Relaxed crystal structures

Nd4Ni3MnO12 (P-1), relaxed in r2SCAN+U:
{"group": "P-1", "cell": {"a": 5.405, "b": 5.461, "c": 7.653, "alpha": 90.19, "beta": 90.11, "gamma": 90.07}, "sites": [["Nd", "2i", 0.0086, 0.4545, 0.2483], ["Nd", "2i", 0.4895, 0.9571, 0.2479], ["Ni", "1a", 0, 0, 0], ["Ni", "1b", 0, 0, 0.5], ["Ni", "1e", 0.5, 0.5, 0], ["Mn", "1h", 0.5, 0.5, 0.5], ["O", "2i", 0.0774, 0.986, 0.7575], ["O", "2i", 0.2073, 0.7207, 0.0415], ["O", "2i", 0.2214, 0.7053, 0.4602], ["O", "2i", 0.278, 0.2088, 0.0411], ["O", "2i", 0.2957, 0.2204, 0.459], ["O", "2i", 0.4256, 0.4865, 0.743]]}

Nd2NiMnO6 (P21/c), relaxed in r2SCAN+U:
{"group": "P2_1/n", "cell": {"a": 5.414, "b": 5.501, "c": 7.682, "beta": 90.04}, "sites": [["Nd", "4e", 0.0104, 0.4532, 0.2505], ["Mn", "2a", 0, 0, 0], ["Ni", "2d", 0, 0, 0.5], ["O", "4e", 0.0787, 0.9832, 0.7586], ["O", "4e", 0.2021, 0.7201, 0.043], ["O", "4e", 0.2795, 0.2036, 0.0414]]}
